Relaxed structures from a DFT study of C on Si's site at the Frank partial of interstitial type in Si (Fd-3m)

They can include metastable forms and reference structures, such as a clean host or a free molecule. Learned potentials proposed many of the starting structures, and made any amorphous part.

The defect in the dipole's cell (CSi623), relaxed in r2SCAN:
624
Lattice="20.0514 -20.3168 -0.0005 20.2121 20.3168 -0.0013 0 0 15.3992" pbc="T T T"
Si 25.358 -12.386 0.02
Si 18.651 -9.758 0.017
Si 14.115 -9.17 0.002
Si 20.901 -9.005 0.039
Si 14.135 -6.777 0.042
Si 25.561 6.786 0.044
Si 18.796 9.023 0.04
Si 25.579 9.178 0.003
Si 21.045 9.772 0.018
Si 14.331 12.414 0.022
Si 25.376 -10.041 0.06
Si 27.659 -9.507 0.105
Si 27.66 -7.122 0.124
Si 20.93 -6.653 0.079
Si 29.925 -6.551 0.143
Si 23.211 -5.96 0.102
Si 16.37 -5.901 0.067
Si 23.259 -3.584 0.141
Si 16.385 -3.519 0.119
Si 11.8 -2.815 0.12
Si 18.665 -2.737 0.13
Si 21.038 2.752 0.131
Si 27.885 2.85 0.135
Si 23.316 3.533 0.12
Si 16.451 3.607 0.142
Si 23.326 5.913 0.068
Si 16.492 5.985 0.102
Si 9.775 6.566 0.134
Si 18.772 6.672 0.081
Si 12.039 7.148 0.122
Si 12.036 9.531 0.107
Si 14.318 10.067 0.061
Si 29.934 -4.158 0.198
Si 25.55 -2.873 0.172
Si 18.718 -0.364 0.194
Si 20.996 0.38 0.195
Si 14.164 2.896 0.169
Si 9.756 4.167 0.177
Si 25.573 -0.457 0.262
Si 14.176 0.474 0.281
Si 11.914 -0.296 0.426
Si 27.834 0.343 0.457
Si 31.329 1.161 1.181
Si 8.297 -1.341 1.471
Si 33.622 1.144 1.536
Si 6.009 -1.137 1.595
Si 33.667 -1.114 1.563
Si 19.748 -19.147 1.748
Si 35.792 -1.94 1.693
Si 5.95 1.125 1.653
Si 3.839 1.957 1.735
Si 37.816 1.98 1.731
Si 22.085 18.348 1.729
Si 19.938 19.159 1.743
Si 17.56 -15.996 1.831
Si 6.386 -4.771 1.838
Si 8.504 -3.637 1.838
Si 31.171 3.493 1.756
Si 33.27 4.726 1.813
Si 22.13 16.007 1.833
Si 24.116 -16.06 1.867
Si 19.754 -15.203 1.851
Si 26.441 -13.248 1.945
Si 19.753 -12.872 1.895
Si 15.25 -12.252 1.881
Si 21.987 -12.143 1.918
Si 15.268 -9.889 1.922
Si 10.808 -9.581 1.889
Si 17.498 -9.025 1.945
Si 10.856 -7.201 1.887
Si 33.309 -4.676 1.868
Si 35.613 -4.24 1.861
Si 6.361 4.742 1.897
Si 33.278 7.066 1.853
Si 28.836 7.208 1.89
Si 22.193 9.032 1.947
Si 28.886 9.587 1.892
Si 24.422 9.887 1.925
Si 17.703 12.157 1.919
Si 24.43 12.244 1.886
Si 19.938 12.884 1.897
Si 26.615 13.218 1.865
Si 13.241 13.3 1.93
Si 19.935 15.215 1.852
Si 28.74 -10.431 2.033
Si 22.01 -9.807 1.961
Si 24.285 -9.179 1.987
Si 24.308 -6.815 2.025
Si 17.52 -6.66 1.987
Si 12.978 -6.036 1.97
Si 19.784 -5.881 2.008
Si 12.969 -3.598 2.035
Si 19.914 5.895 2.009
Si 26.714 6.051 1.976
Si 22.176 6.67 1.99
Si 15.385 6.833 2.024
Si 8.693 7.504 2.043
Si 15.406 9.198 1.986
Si 17.682 9.822 1.962
Si 10.956 10.452 2.037
Si 31.001 -7.485 2.05
Si 26.587 -6.197 2.053
Si 26.62 -3.791 2.094
Si 19.82 -3.516 2.05
Si 28.892 -3.147 2.149
Si 22.111 -2.784 2.069
Si 15.23 -2.737 2.051
Si 22.152 -0.407 2.119
Si 17.575 0.423 2.126
Si 17.596 2.8 2.07
Si 24.469 2.752 2.054
Si 10.79 3.158 2.137
Si 19.884 3.531 2.052
Si 26.721 3.618 2.05
Si 13.07 3.803 2.085
Si 13.106 6.211 2.05
Si 15.307 -0.34 2.178
Si 24.43 0.355 2.169
Si 28.799 -0.709 2.447
Si 10.876 0.718 2.427
Si 30.873 0.087 3.224
Si 8.823 -0.071 3.335
Si 5.034 -1.93 3.544
Si 32.526 -1.583 3.524
Si 34.601 1.933 3.501
Si 2.879 -1.159 3.643
Si 36.8 -1.144 3.627
Si 36.765 1.169 3.618
Si 7.149 1.596 3.574
Si 20.757 -18.343 3.678
Si 2.843 1.154 3.662
Si 29.987 4.099 3.737
Si 34.488 4.221 3.734
Si 18.896 18.359 3.657
Si 20.829 -16.001 3.771
Si 23.046 -15.262 3.795
Si 16.45 -15.237 3.755
Si 16.423 -12.914 3.802
Si 23.077 -12.948 3.841
Si 18.637 -12.103 3.823
Si 11.957 -10.249 3.81
Si 14.115 -9.174 3.849
Si 9.708 -6.545 3.802
Si 5.183 -4.22 3.755
Si 9.728 -4.154 3.787
Si 32.241 -3.863 3.814
Si 7.443 3.882 3.819
Si 30.002 6.509 3.777
Si 32.122 7.699 3.783
Si 27.74 10.243 3.818
Si 21.05 12.112 3.825
Si 27.785 12.609 3.796
Si 23.263 12.919 3.808
Si 16.609 12.965 3.837
Si 23.226 15.241 3.764
Si 16.636 15.279 3.789
Si 18.852 16.016 3.767
Si 25.356 -12.39 3.871
Si 25.372 -10.046 3.91
Si 18.646 -9.762 3.867
Si 20.895 -9.011 3.889
Si 14.136 -6.779 3.89
Si 20.922 -6.659 3.931
Si 16.37 -5.901 3.916
Si 23.327 5.912 3.919
Si 18.773 6.671 3.931
Si 25.56 6.788 3.898
Si 18.796 9.022 3.89
Si 25.578 9.18 3.855
Si 21.045 9.771 3.869
Si 14.316 10.074 3.904
Si 14.327 12.423 3.858
Si 27.656 -9.515 3.956
Si 27.653 -7.132 3.975
Si 29.915 -6.548 3.989
Si 23.201 -5.969 3.954
Si 29.932 -4.15 4.037
Si 23.245 -3.593 3.996
Si 16.386 -3.52 3.968
Si 25.53 -2.885 4.028
Si 11.801 -2.816 3.97
Si 18.666 -2.737 3.98
Si 18.722 -0.364 4.041
Si 21.003 0.379 4.04
Si 21.037 2.751 3.981
Si 27.895 2.815 3.975
Si 14.165 2.896 4.019
Si 23.314 3.531 3.973
Si 16.452 3.607 3.992
Si 9.755 4.167 4.027
Si 16.493 5.984 3.951
Si 9.775 6.566 3.983
Si 12.039 7.148 3.972
Si 12.036 9.531 3.957
Si 25.527 -0.463 4.139
Si 14.178 0.474 4.131
Si 11.916 -0.296 4.276
Si 27.781 0.308 4.301
Si 8.296 -1.342 5.323
Si 31.381 1.345 5.278
Si 6.007 -1.137 5.447
Si 33.663 1.143 5.423
Si 33.723 -1.118 5.461
Si 5.949 1.125 5.505
Si 19.721 -19.146 5.587
Si 35.833 -1.943 5.571
Si 3.838 1.955 5.589
Si 37.779 1.974 5.562
Si 22.07 18.351 5.57
Si 19.919 19.159 5.58
Si 24.114 -16.061 5.718
Si 17.547 -16.001 5.675
Si 19.744 -15.207 5.698
Si 13.077 -13.217 5.71
Si 19.748 -12.875 5.744
Si 15.259 -12.237 5.732
Si 10.811 -9.589 5.735
Si 10.858 -7.206 5.734
Si 6.386 -4.773 5.691
Si 33.325 -4.724 5.742
Si 35.62 -4.243 5.713
Si 8.504 -3.639 5.689
Si 31.186 3.635 5.671
Si 6.359 4.741 5.747
Si 33.299 4.774 5.678
Si 28.853 7.176 5.721
Si 28.894 9.564 5.731
Si 24.43 12.244 5.738
Si 19.935 12.887 5.744
Si 26.616 13.216 5.718
Si 19.931 15.219 5.697
Si 22.126 16.009 5.68
Si 26.44 -13.25 5.795
Si 21.983 -12.145 5.768
Si 15.271 -9.88 5.773
Si 22.008 -9.809 5.811
Si 24.283 -9.181 5.838
Si 17.5 -9.02 5.795
Si 17.519 -6.658 5.838
Si 12.979 -6.038 5.819
Si 26.721 6.038 5.821
Si 22.178 6.669 5.841
Si 22.193 9.031 5.798
Si 15.405 9.201 5.832
Si 17.682 9.823 5.81
Si 24.422 9.887 5.778
Si 17.701 12.159 5.765
Si 13.248 13.267 5.792
Si 28.738 -10.435 5.885
Si 30.998 -7.485 5.897
Si 24.307 -6.817 5.876
Si 26.587 -6.198 5.904
Si 19.782 -5.881 5.859
Si 26.624 -3.791 5.943
Si 12.97 -3.599 5.884
Si 19.816 -3.517 5.903
Si 22.104 -2.786 5.924
Si 15.232 -2.738 5.901
Si 24.47 2.748 5.904
Si 17.596 2.801 5.921
Si 19.885 3.53 5.903
Si 26.731 3.602 5.89
Si 13.07 3.803 5.935
Si 19.915 5.894 5.86
Si 13.106 6.212 5.9
Si 15.385 6.835 5.871
Si 8.692 7.501 5.894
Si 10.953 10.451 5.885
Si 28.901 -3.147 6
Si 22.132 -0.409 5.981
Si 15.311 -0.341 6.028
Si 17.581 0.423 5.976
Si 24.398 0.353 6.037
Si 10.791 3.158 5.987
Si 28.82 -0.712 6.292
Si 10.878 0.718 6.276
Si 8.826 -0.07 7.183
Si 30.866 0.089 7.178
Si 5.021 -1.927 7.391
Si 32.53 -1.583 7.388
Si 7.153 1.596 7.423
Si 34.631 1.936 7.376
Si 20.734 -18.345 7.522
Si 2.862 -1.159 7.491
Si 36.835 -1.142 7.498
Si 2.825 1.155 7.508
Si 36.788 1.17 7.488
Si 18.921 18.357 7.518
Si 20.82 -16.003 7.62
Si 23.04 -15.263 7.644
Si 16.458 -15.234 7.61
Si 5.178 -4.216 7.603
Si 9.729 -4.158 7.636
Si 29.969 4.148 7.63
Si 34.501 4.226 7.596
Si 32.121 7.71 7.64
Si 27.791 12.594 7.644
Si 23.221 15.243 7.613
Si 16.643 15.276 7.64
Si 18.857 16.015 7.619
Si 16.426 -12.911 7.654
Si 23.074 -12.949 7.69
Si 25.354 -12.39 7.721
Si 18.639 -12.101 7.674
Si 11.955 -10.241 7.664
Si 18.648 -9.76 7.717
Si 14.116 -9.17 7.701
Si 20.897 -9.009 7.74
Si 14.136 -6.777 7.742
Si 9.71 -6.552 7.651
Si 32.245 -3.867 7.664
Si 7.443 3.882 7.668
Si 29.992 6.539 7.65
Si 25.569 6.78 7.745
Si 18.794 9.024 7.739
Si 25.583 9.172 7.703
Si 21.043 9.773 7.718
Si 27.752 10.223 7.664
Si 21.046 12.114 7.674
Si 14.334 12.405 7.718
Si 23.26 12.921 7.657
Si 16.613 12.962 7.689
Si 25.371 -10.046 7.761
Si 27.656 -9.514 7.806
Si 27.654 -7.131 7.826
Si 20.924 -6.657 7.781
Si 29.918 -6.549 7.84
Si 23.203 -5.967 7.805
Si 16.371 -5.9 7.768
Si 23.25 -3.591 7.847
Si 16.386 -3.519 7.82
Si 11.801 -2.817 7.819
Si 18.666 -2.737 7.833
Si 21.04 2.751 7.832
Si 27.898 2.818 7.827
Si 23.319 3.53 7.823
Si 16.45 3.609 7.842
Si 23.331 5.91 7.769
Si 16.491 5.988 7.801
Si 9.775 6.566 7.834
Si 18.771 6.673 7.78
Si 12.039 7.149 7.822
Si 12.035 9.532 7.807
Si 14.319 10.062 7.759
Si 29.936 -4.153 7.891
Si 25.537 -2.882 7.879
Si 18.72 -0.364 7.898
Si 21 0.379 7.903
Si 14.165 2.896 7.869
Si 9.756 4.167 7.877
Si 25.532 -0.46 7.992
Si 14.178 0.473 7.98
Si 11.916 -0.297 8.125
Si 27.792 0.305 8.154
Si 8.294 -1.343 9.168
Si 31.367 1.333 9.225
Si 6.006 -1.137 9.291
Si 33.734 -1.117 9.314
Si 5.948 1.125 9.349
Si 33.654 1.143 9.28
Si 19.726 -19.146 9.448
Si 35.842 -1.944 9.426
Si 3.837 1.956 9.43
Si 37.786 1.976 9.432
Si 22.072 18.351 9.43
Si 19.921 19.16 9.447
Si 17.549 -15.998 9.533
Si 6.386 -4.774 9.534
Si 8.504 -3.639 9.536
Si 31.189 3.635 9.538
Si 33.301 4.777 9.533
Si 22.125 16.009 9.533
Si 24.114 -16.061 9.565
Si 19.746 -15.205 9.551
Si 13.078 -13.214 9.563
Si 26.441 -13.248 9.645
Si 19.75 -12.873 9.596
Si 15.261 -12.236 9.585
Si 21.985 -12.143 9.619
Si 15.273 -9.878 9.624
Si 10.811 -9.588 9.592
Si 17.502 -9.019 9.646
Si 10.857 -7.206 9.588
Si 33.334 -4.727 9.589
Si 35.627 -4.243 9.563
Si 6.359 4.742 9.596
Si 28.854 7.18 9.599
Si 22.193 9.032 9.645
Si 28.894 9.566 9.596
Si 24.423 9.886 9.623
Si 17.7 12.159 9.619
Si 24.43 12.244 9.584
Si 19.935 12.887 9.596
Si 26.616 13.215 9.56
Si 13.252 13.266 9.643
Si 19.93 15.219 9.551
Si 28.74 -10.432 9.735
Si 22.011 -9.807 9.662
Si 24.286 -9.177 9.688
Si 24.312 -6.812 9.726
Si 17.522 -6.656 9.689
Si 12.978 -6.038 9.67
Si 19.786 -5.878 9.71
Si 12.969 -3.599 9.735
Si 26.737 3.601 9.746
Si 19.914 5.895 9.708
Si 26.724 6.037 9.676
Si 13.106 6.212 9.75
Si 22.178 6.669 9.688
Si 15.384 6.836 9.725
Si 8.693 7.503 9.744
Si 15.404 9.202 9.69
Si 17.681 9.823 9.662
Si 10.954 10.455 9.737
Si 31.001 -7.48 9.75
Si 26.592 -6.191 9.755
Si 26.634 -3.783 9.795
Si 19.822 -3.514 9.754
Si 22.114 -2.781 9.777
Si 15.229 -2.738 9.751
Si 22.151 -0.405 9.838
Si 17.574 0.424 9.827
Si 24.477 2.75 9.756
Si 17.595 2.801 9.769
Si 10.791 3.158 9.837
Si 19.884 3.531 9.751
Si 13.069 3.803 9.784
Si 28.912 -3.142 9.857
Si 15.307 -0.341 9.879
Si 24.428 0.356 9.902
Si 10.876 0.717 10.124
Si 28.844 -0.711 10.163
Si 8.822 -0.071 11.03
Si 30.875 0.064 11.134
Si 5.032 -1.93 11.239
Si 32.554 -1.59 11.242
Si 34.611 1.945 11.229
Si 2.877 -1.159 11.34
Si 36.77 1.172 11.349
Si 7.149 1.596 11.27
Si 20.756 -18.342 11.37
Si 36.81 -1.142 11.368
Si 2.842 1.154 11.356
Si 18.903 18.359 11.379
Si 20.83 -15.999 11.469
Si 23.047 -15.259 11.493
Si 16.455 -15.231 11.465
Si 16.426 -12.91 11.508
Si 23.079 -12.945 11.54
Si 18.64 -12.099 11.525
Si 11.958 -10.246 11.519
Si 9.708 -6.546 11.5
Si 5.182 -4.22 11.451
Si 9.727 -4.154 11.485
Si 32.263 -3.868 11.512
Si 7.443 3.881 11.517
Si 29.992 4.112 11.51
Si 34.493 4.232 11.457
Si 30.006 6.517 11.52
Si 32.125 7.703 11.498
Si 27.741 10.242 11.513
Si 21.049 12.112 11.523
Si 27.785 12.608 11.492
Si 23.262 12.919 11.505
Si 16.61 12.965 11.542
Si 23.224 15.241 11.462
Si 16.637 15.278 11.497
Si 18.853 16.016 11.473
Si 25.359 -12.385 11.571
Si 25.377 -10.039 11.611
Si 18.651 -9.757 11.568
Si 14.116 -9.172 11.553
Si 20.901 -9.004 11.59
Si 14.136 -6.778 11.592
Si 20.931 -6.652 11.632
Si 16.37 -5.901 11.617
Si 23.327 5.912 11.618
Si 18.772 6.672 11.63
Si 25.562 6.784 11.593
Si 18.796 9.023 11.589
Si 25.579 9.177 11.552
Si 21.045 9.771 11.567
Si 14.317 10.075 11.615
Si 14.327 12.424 11.581
Si 27.661 -9.506 11.657
Si 27.664 -7.12 11.676
Si 29.925 -6.536 11.694
Si 23.213 -5.957 11.655
Si 23.266 -3.58 11.698
Si 16.385 -3.519 11.669
Si 25.557 -2.86 11.732
Si 11.8 -2.816 11.669
Si 18.664 -2.737 11.681
Si 18.717 -0.364 11.744
Si 20.995 0.38 11.747
Si 21.037 2.752 11.68
Si 27.913 2.813 11.679
Si 14.164 2.896 11.719
Si 23.315 3.532 11.67
Si 16.451 3.608 11.692
Si 9.756 4.167 11.727
Si 16.492 5.985 11.651
Si 9.775 6.566 11.683
Si 12.039 7.148 11.671
Si 12.036 9.532 11.657
Si 29.956 -4.134 11.75
Si 14.175 0.474 11.83
Si 25.593 -0.442 11.862
Si 11.914 -0.296 11.975
Si 27.894 0.316 12.071
Si 8.296 -1.341 13.019
Si 6.008 -1.137 13.143
Si 33.674 1.149 13.149
Si 33.708 -1.108 13.188
Si 5.95 1.125 13.202
Si 19.744 -19.146 13.289
Si 35.819 -1.943 13.306
Si 31.371 1.175 13.291
Si 3.84 1.957 13.284
Si 37.811 1.982 13.268
Si 22.083 18.349 13.274
Si 19.936 19.159 13.291
Si 24.116 -16.06 13.416
Si 17.562 -15.994 13.379
Si 19.757 -15.199 13.399
Si 13.068 -13.244 13.42
Si 19.758 -12.867 13.444
Si 15.253 -12.249 13.437
Si 10.808 -9.582 13.439
Si 10.856 -7.201 13.436
Si 6.386 -4.771 13.387
Si 35.617 -4.244 13.422
Si 8.504 -3.637 13.387
Si 31.165 3.535 13.436
Si 6.361 4.742 13.446
Si 33.277 4.735 13.4
Si 28.839 7.204 13.433
Si 28.886 9.584 13.436
Si 24.43 12.245 13.434
Si 19.938 12.884 13.444
Si 26.614 13.219 13.413
Si 19.934 15.215 13.399
Si 22.129 16.007 13.381
Si 26.442 -13.248 13.494
Si 21.994 -12.133 13.468
Si 15.269 -9.887 13.474
Si 22.022 -9.795 13.511
Si 24.301 -9.158 13.537
Si 17.498 -9.023 13.496
Si 17.52 -6.66 13.538
Si 12.978 -6.037 13.52
Si 33.314 -4.682 13.47
Si 26.717 6.044 13.522
Si 22.176 6.67 13.538
Si 22.193 9.032 13.496
Si 15.406 9.199 13.537
Si 17.682 9.822 13.511
Si 24.422 9.887 13.474
Si 17.703 12.158 13.468
Si 13.244 13.297 13.511
Si 28.741 -10.432 13.584
Si 31.001 -7.483 13.6
Si 24.336 -6.787 13.575
Si 26.624 -6.151 13.603
Si 19.783 -5.88 13.558
Si 26.69 -3.721 13.644
Si 12.968 -3.598 13.584
Si 19.819 -3.516 13.601
Si 22.109 -2.783 13.621
Si 15.229 -2.737 13.6
Si 17.595 2.801 13.619
Si 24.471 2.751 13.601
Si 19.884 3.531 13.601
Si 26.729 3.606 13.584
Si 13.069 3.803 13.634
Si 19.914 5.895 13.558
Si 13.106 6.212 13.599
Si 15.385 6.834 13.573
Si 8.694 7.504 13.593
Si 10.956 10.453 13.586
Si 28.995 -3.057 13.723
Si 22.14 -0.407 13.678
Si 15.306 -0.34 13.728
Si 17.574 0.423 13.676
Si 24.41 0.356 13.729
Si 10.791 3.158 13.686
Si 10.877 0.718 13.975
Si 29.161 -0.576 14.166
Si 8.824 -0.07 14.882
C 30.949 0.073 14.851
Si 32.335 -1.369 15.032
Si 5.031 -1.928 15.091
Si 7.151 1.596 15.122
Si 34.684 1.927 15.079
Si 20.753 -18.341 15.222
Si 2.876 -1.159 15.192
Si 36.851 -1.142 15.205
Si 2.84 1.155 15.208
Si 36.832 1.168 15.191
Si 18.933 18.349 15.222
Si 20.83 -15.999 15.32
Si 23.047 -15.26 15.343
Si 16.469 -15.231 15.31
Si 5.182 -4.218 15.303
Si 9.728 -4.154 15.335
Si 29.939 4.182 15.332
Si 34.52 4.215 15.298
Si 32.118 7.713 15.342
Si 27.785 12.607 15.343
Si 23.225 15.241 15.312
Si 16.641 15.275 15.346
Si 18.859 16.009 15.321
Si 16.431 -12.911 15.355
Si 23.079 -12.945 15.39
Si 18.643 -12.099 15.373
Si 11.956 -10.239 15.365
Si 9.708 -6.545 15.351
Si 32.208 -3.722 15.357
Si 7.443 3.882 15.368
Si 29.982 6.565 15.353
Si 27.741 10.242 15.364
Si 21.049 12.112 15.374
Si 23.263 12.919 15.356
Si 16.613 12.962 15.391
